Relaxed structures: PoSbBr

Sheets with different numbers of (0001) layers were taken from layered PoSbBr, stacked as in the bulk. Each sheet stands free in vacuum, and its atoms and in-plane lattice relaxed.

PoSbBr (P3m1), relaxed in rVV10 (our DFT code):
{"group": "P3m1", "cell": {"a": 4.347, "c": 6.377}, "sites": [["Br", "1a", 0, 0, 0.3061], ["Po", "1c", "2/3", "1/3", 0.7184], ["Sb", "1b", "1/3", "2/3", 0.9981]]}

PoSbBr (P3m1), relaxed in LDA (CP2K):
{"group": "P3m1", "cell": {"a": 4.236, "c": 6.23}, "sites": [["Br", "1a", 0, 0, 0.306], ["Po", "1c", "2/3", "1/3", 0.7176], ["Sb", "1b", "1/3", "2/3", 0.999]]}

A sheet of PoSbBr (P3m1), 1 layer, relaxed in r2SCAN+D3(BJ) (our DFT code):
3
Lattice="4.2565 0 0 -2.1283 3.6863 0 0 0 16.7215" pbc="T T F"
Po 0 2.458 6.55
Sb 0 0 8.346
Br 2.128 1.229 10.108

A sheet of PoSbBr (P3m1), 1 layer, relaxed in rVV10 (our DFT code):
3
Lattice="4.3178 0 0 -2.1589 3.7393 0 0 0 16.7215" pbc="T T F"
Po 0 2.493 6.518
Sb 0 0 8.348
Br 2.159 1.246 10.138

A sheet of PoSbBr (P3m1), 1 layer, relaxed in LDA (CP2K):
3
Lattice="4.2088 0 0 -2.1044 3.6449 0 0 0 16.7215" pbc="T T F"
Po 0 2.43 6.561
Sb 0 0 8.353
Br 2.104 1.215 10.091

A sheet of PoSbBr (P3m1), 2 layers, relaxed in r2SCAN+D3(BJ) (our DFT code):
6
Lattice="4.2621 0 0 -2.131 3.691 0 0 0 23.2068" pbc="T T F"
Po 0 2.461 6.491
Sb 0 0 8.273
Br 2.131 1.23 10.051
Po 0 2.461 13.102
Sb 0 0 14.891
Br 2.131 1.23 16.658

A sheet of PoSbBr (P3m1), 2 layers, relaxed in rVV10 (our DFT code):
6
Lattice="4.3355 0 0 -2.1677 3.7546 0 0 0 23.2068" pbc="T T F"
Po 0 2.503 6.516
Sb 0 0 8.324
Br 2.168 1.252 10.14
Po 0 2.503 13.019
Sb 0 0 14.836
Br 2.168 1.252 16.631

A sheet of PoSbBr (P3m1), 2 layers, relaxed in LDA (CP2K):
6
Lattice="4.2257 0 0 -2.1128 3.6595 0 0 0 23.2068" pbc="T T F"
Po 0 2.44 6.635
Sb 0 0 8.405
Br 2.113 1.22 10.178
Po 0 2.44 12.98
Sb 0 0 14.76
Br 2.113 1.22 16.508

A sheet of PoSbBr (P3m1), 3 layers, relaxed in r2SCAN+D3(BJ) (our DFT code):
9
Lattice="4.2656 0 0 -2.1328 3.6941 0 0 0 29.6922" pbc="T T F"
Po 0 2.463 6.445
Sb 0 0 8.212
Br 2.133 1.231 10.001
Po 0 2.463 13.036
Sb 0 0 14.813
Br 2.133 1.231 16.616
Po 0 2.463 19.639
Sb 0 0 21.423
Br 2.133 1.231 23.198

A sheet of PoSbBr (P3m1), 3 layers, relaxed in rVV10 (our DFT code):
9
Lattice="4.3437 0 0 -2.1719 3.7618 0 0 0 29.6922" pbc="T T F"
Po 0 2.508 6.527
Sb 0 0 8.325
Br 2.172 1.254 10.146
Po 0 2.508 13.004
Sb 0 0 14.806
Br 2.172 1.254 16.652
Po 0 2.508 19.504
Sb 0 0 21.309
Br 2.172 1.254 23.11

A sheet of PoSbBr (P3m1), 3 layers, relaxed in LDA (CP2K):
9
Lattice="4.2314 0 0 -2.1157 3.6645 0 0 0 29.6922" pbc="T T F"
Po 0 2.443 6.724
Sb 0 0 8.48
Br 2.116 1.222 10.267
Po 0 2.443 13.041
Sb 0 0 14.808
Br 2.116 1.222 16.615
Po 0 2.443 19.382
Sb 0 0 21.155
Br 2.116 1.222 22.912

A sheet of PoSbBr (P3m1), 4 layers, relaxed in r2SCAN+D3(BJ) (our DFT code):
12
Lattice="4.2632 0 0 -2.1316 3.6921 0 0 0 36.1776" pbc="T T F"
Po 0 2.461 6.413
Sb 0 0 8.178
Br 2.132 1.231 9.979
Po 0 2.461 12.989
Sb 0 0 14.762
Br 2.132 1.231 16.586
Po 0 2.461 19.56
Sb 0 0 21.334
Br 2.132 1.231 23.16
Po 0 2.461 26.149
Sb 0 0 27.931
Br 2.132 1.231 29.715

A sheet of PoSbBr (P3m1), 4 layers, relaxed in rVV10 (our DFT code):
12
Lattice="4.3438 0 0 -2.1719 3.7618 0 0 0 36.1776" pbc="T T F"
Po 0 2.508 6.553
Sb 0 0 8.339
Br 2.172 1.254 10.176
Po 0 2.508 13.016
Sb 0 0 14.81
Br 2.172 1.254 16.677
Po 0 2.508 19.472
Sb 0 0 21.269
Br 2.172 1.254 23.144
Po 0 2.508 25.958
Sb 0 0 27.764
Br 2.172 1.254 29.577

A sheet of PoSbBr (P3m1), 4 layers, relaxed in LDA (CP2K):
12
Lattice="4.2334 0 0 -2.1167 3.6662 0 0 0 36.1776" pbc="T T F"
Po 0 2.444 6.814
Sb 0 0 8.563
Br 2.117 1.222 10.357
Po 0 2.444 13.126
Sb 0 0 14.886
Br 2.117 1.222 16.714
Po 0 2.444 19.437
Sb 0 0 21.2
Br 2.117 1.222 23.029
Po 0 2.444 25.775
Sb 0 0 27.545
Br 2.117 1.222 29.31
